Relaxed structures: R-3 CaMgC2O6(10-14) on Fm-3m BaTe(100)

2 cells of CaMgC2O6(10-14) on 3 of BaTe(100), with [1-210] along [011]; the film is strained by +3.4% and −2.6% in the plane and +0.7% along its normal. The learned potential PET-MAD placed the film on the substrate, for up to three pairs of terminations. DFT then relaxed up to 6 Å on each side of the interface, with the rest of the substrate held and the rest of the film rigid, and the same atoms of each slab alone.

The interface (18 Ba, 28 C, 14 Ca, 14 Mg, 84 O and 18 Te atoms), relaxed in r2SCAN+rVV10:
176
Lattice="4.9642 0 0 0 14.8927 0 0 0 53.76" pbc="T T F"
Te 0.005 0.005 7.455
Ba 2.488 2.485 7.535
Te 0.005 4.969 7.455
Ba 2.488 7.449 7.535
Te 0.005 9.933 7.455
Ba 2.488 12.414 7.535
Ba 0.006 0.006 10.936
Ba 0.006 4.97 10.936
Ba 0.006 9.934 10.936
Te 2.486 2.488 10.957
Te 2.486 7.453 10.957
Te 2.486 12.417 10.957
Te 0 0 14.458
Ba 2.482 2.482 14.458
Te 0 4.964 14.458
Ba 2.482 7.446 14.458
Te 0 9.928 14.458
Ba 2.482 12.411 14.458
Ba 0 0 17.968
Te 2.482 2.482 17.968
Ba 0 4.964 17.968
Te 2.482 7.446 17.968
Ba 0 9.928 17.968
Te 2.482 12.411 17.968
Ba 2.481 2.479 21.445
Te 4.958 4.96 21.403
Ba 2.47 7.457 21.468
Te 4.958 9.93 21.527
Ba 2.487 12.4 21.522
Te 0.002 14.891 21.493
Ba 4.906 4.965 24.836
Te 2.498 2.527 24.925
Te 2.372 7.369 24.93
Ba 0.035 0.038 24.994
Ba 0.012 9.886 25.094
Te 2.553 12.44 25.067
O 0.576 4.503 27.433
O 4.037 8.684 27.449
O 0.357 11.656 27.519
O 4.221 0.635 27.595
O 3.677 5.572 27.994
O 1.32 1.284 28.146
Ca 2.542 3.389 28.092
C 0.006 5.464 28.052
Mg 2.483 7.322 28.066
O 1.2 9.002 28.089
Ca 2.575 10.934 28.206
C 0.054 12.656 28.226
C 0.039 1.387 28.277
C 4.899 9.131 28.299
Mg 2.59 14.554 28.374
O 3.783 12.917 28.493
O 0.705 6.316 28.717
O 0.97 13.398 28.769
O 4.5 2.278 29.058
O 4.458 9.805 29.282
O 3.047 7.483 30.081
O 3.083 0.013 30.283
O 1.738 3.807 30.326
O 1.805 11.17 30.445
O 3.8 4.402 30.933
C 2.539 0.907 31.033
Mg 0.056 2.703 31.025
Ca 0.057 6.437 31.028
C 2.578 8.294 30.964
Ca 0.098 13.785 31.049
O 1.256 0.985 31.103
C 2.524 4.492 31.082
O 1.305 8.407 31.108
Mg 0.092 10.095 31.119
O 3.834 11.79 31.152
C 2.557 11.882 31.204
O 3.291 1.686 31.721
O 3.38 8.943 31.733
O 2.022 5.297 31.947
O 2.004 12.722 32.008
O 0.625 2.995 32.993
O 0.625 10.441 32.993
O 4.226 6.7 33.268
O 4.226 14.146 33.268
C 0.102 3.772 33.873
O 1.338 7.269 33.913
C 0.102 11.218 33.873
O 1.338 14.716 33.913
Ca 2.56 1.84 33.958
O 3.781 3.859 33.994
Mg 2.56 5.565 33.957
C 0.054 7.351 34.048
Ca 2.56 9.286 33.958
O 3.781 11.306 33.994
Mg 2.56 13.011 33.957
C 0.054 14.797 34.048
O 0.891 4.433 34.644
O 0.891 11.879 34.644
O 4.5 0.693 34.917
O 4.5 8.139 34.917
O 3.107 5.932 35.875
O 3.107 13.378 35.875
O 1.744 2.19 36.15
O 1.744 9.637 36.15
Mg 0.078 1.055 36.838
O 3.821 2.76 36.794
Ca 0.078 4.777 36.839
C 2.584 6.708 36.755
Mg 0.078 8.501 36.838
O 3.821 10.206 36.794
Ca 0.078 12.223 36.839
C 2.584 14.155 36.755
C 2.536 2.841 36.929
O 1.299 6.796 36.875
C 2.536 10.288 36.929
O 1.299 14.242 36.875
O 3.374 7.37 37.525
O 3.374 14.816 37.525
O 2.018 3.63 37.798
O 2.018 11.076 37.798
O 0.625 1.422 38.756
O 0.625 8.868 38.756
O 4.226 5.127 39.031
O 4.226 12.573 39.031
C 0.102 2.198 39.636
C 0.102 9.645 39.636
Ca 2.56 0.267 39.72
Mg 2.56 3.991 39.72
O 1.338 5.696 39.675
Ca 2.56 7.713 39.72
Mg 2.56 11.438 39.72
O 1.338 13.143 39.675
O 3.781 2.286 39.756
C 0.054 5.778 39.81
O 3.781 9.732 39.756
C 0.054 13.224 39.81
O 0.891 2.86 40.407
O 0.891 10.306 40.407
O 4.5 6.566 40.679
O 4.5 14.012 40.679
O 3.094 4.288 41.678
O 3.094 11.734 41.678
O 1.78 0.504 41.95
O 1.78 7.95 41.95
C 2.57 5.099 42.523
C 2.57 12.545 42.523
O 3.827 1.135 42.575
Ca 0.042 3.187 42.633
O 1.294 5.183 42.639
Mg 0.078 6.884 42.626
O 3.827 8.581 42.575
Ca 0.042 10.633 42.633
O 1.294 12.629 42.639
Mg 0.078 14.331 42.626
C 2.55 1.237 42.663
C 2.55 8.683 42.663
O 3.345 5.79 43.283
O 3.345 13.237 43.283
O 2.037 2.122 43.445
O 2.037 9.569 43.445
O 0.602 7.204 44.547
O 0.602 14.65 44.547
O 4.355 3.401 44.914
O 4.355 10.848 44.914
C 0.194 0.611 45.438
Mg 2.586 2.391 45.359
C 0.194 8.057 45.438
Mg 2.586 9.838 45.359
Ca 2.588 6.198 45.474
Ca 2.588 13.645 45.474
O 3.884 0.759 45.625
O 1.417 4.102 45.59
C 0.114 4.223 45.629
O 3.884 8.205 45.625
O 1.417 11.548 45.59
C 0.114 11.669 45.629
O 1.069 1.227 46.125
O 1.069 8.674 46.125
O 4.533 5.139 46.297
O 4.533 12.585 46.297

The strained slab of R-3 CaMgC2O6(10-14) alone (28 C, 14 Ca, 14 Mg and 84 O atoms), relaxed in r2SCAN+rVV10:
140
Lattice="4.9642 0 0 0 14.8927 0 0 0 32" pbc="T T F"
O 0.587 4.413 6.561
O 0.581 11.857 6.56
O 4.045 0.878 6.722
O 4.04 8.324 6.72
O 1.232 1.348 7.216
C 0.037 5.327 7.228
O 1.228 8.798 7.217
C 0.042 12.776 7.229
O 3.697 5.454 7.271
O 3.702 12.898 7.267
C 4.921 1.493 7.406
Ca 2.534 3.353 7.371
C 4.917 8.941 7.404
Ca 2.532 10.801 7.37
Mg 2.522 7.165 7.487
Mg 2.527 14.609 7.486
O 0.76 6.152 7.938
O 0.763 13.603 7.941
O 4.519 2.349 8.297
O 4.518 9.797 8.296
O 3.081 7.43 9.403
O 3.084 14.876 9.403
O 1.781 3.76 9.558
O 1.778 11.206 9.556
C 2.572 0.867 10.189
Mg 0.08 2.669 10.217
O 3.829 4.371 10.197
Ca 0.112 6.367 10.217
C 2.57 8.314 10.19
Mg 0.078 10.116 10.217
O 3.83 11.819 10.2
Ca 0.115 13.814 10.218
O 1.295 0.971 10.277
C 2.553 4.457 10.318
O 1.293 8.417 10.277
C 2.553 11.902 10.316
O 3.344 1.604 10.9
O 3.344 9.05 10.9
O 2.028 5.273 11.158
O 2.031 12.718 11.157
O 0.625 2.994 12.158
O 0.625 10.441 12.158
O 4.226 6.699 12.433
O 4.226 14.145 12.433
C 0.102 3.771 13.038
C 0.102 11.217 13.038
Ca 2.559 1.839 13.122
Mg 2.559 5.564 13.122
O 1.338 7.268 13.078
Ca 2.559 9.285 13.122
Mg 2.559 13.01 13.122
O 1.338 14.715 13.078
O 3.78 3.858 13.159
C 0.053 7.35 13.213
O 3.78 11.305 13.159
C 0.053 14.796 13.213
O 0.891 4.432 13.809
O 0.891 11.878 13.809
O 4.499 0.692 14.081
O 4.499 8.138 14.081
O 3.107 5.931 15.04
O 3.107 13.377 15.04
O 1.744 2.189 15.315
O 1.744 9.636 15.315
C 2.584 6.707 15.92
C 2.584 14.154 15.92
Mg 0.077 1.054 16.003
O 3.82 2.759 15.959
Ca 0.077 4.776 16.004
O 1.298 6.795 16.04
Mg 0.077 8.5 16.003
O 3.82 10.205 15.959
Ca 0.077 12.222 16.004
O 1.298 14.241 16.04
C 2.535 2.84 16.094
C 2.535 10.287 16.094
O 3.373 7.369 16.69
O 3.373 14.815 16.69
O 2.017 3.628 16.963
O 2.017 11.075 16.963
O 0.625 1.421 17.921
O 0.625 8.867 17.921
O 4.226 5.126 18.196
O 4.226 12.572 18.196
C 0.102 2.197 18.801
O 1.338 5.695 18.84
C 0.102 9.644 18.801
O 1.338 13.142 18.84
Ca 2.559 0.266 18.885
O 3.78 2.285 18.921
Mg 2.559 3.99 18.884
Ca 2.559 7.712 18.885
O 3.78 9.731 18.921
Mg 2.559 11.437 18.884
C 0.053 5.777 18.975
C 0.053 13.223 18.975
O 0.891 2.859 19.572
O 0.891 10.305 19.572
O 4.499 6.565 19.844
O 4.499 14.011 19.844
O 3.094 4.287 20.842
O 3.094 11.733 20.842
O 1.78 0.503 21.114
O 1.78 7.949 21.114
O 3.827 1.134 21.74
C 2.569 5.098 21.688
O 3.827 8.58 21.74
C 2.569 12.544 21.688
C 2.55 1.236 21.828
Ca 0.042 3.186 21.798
O 1.294 5.181 21.804
Mg 0.077 6.883 21.791
C 2.55 8.682 21.828
Ca 0.042 10.632 21.798
O 1.294 12.628 21.804
Mg 0.077 14.329 21.791
O 3.344 5.789 22.448
O 3.344 13.236 22.448
O 2.037 2.122 22.61
O 2.037 9.568 22.61
O 0.602 7.203 23.712
O 0.602 14.649 23.712
O 4.355 3.401 24.079
O 4.355 10.847 24.079
Mg 2.585 2.39 24.523
Mg 2.585 9.837 24.523
C 0.194 0.61 24.603
Ca 2.587 6.197 24.639
C 0.194 8.056 24.603
Ca 2.587 13.644 24.639
O 3.884 0.758 24.79
O 1.416 4.101 24.755
C 0.113 4.222 24.794
O 3.884 8.204 24.79
O 1.416 11.547 24.755
C 0.113 11.668 24.794
O 1.068 1.226 25.29
O 1.068 8.673 25.29
O 4.533 5.138 25.461
O 4.533 12.584 25.461
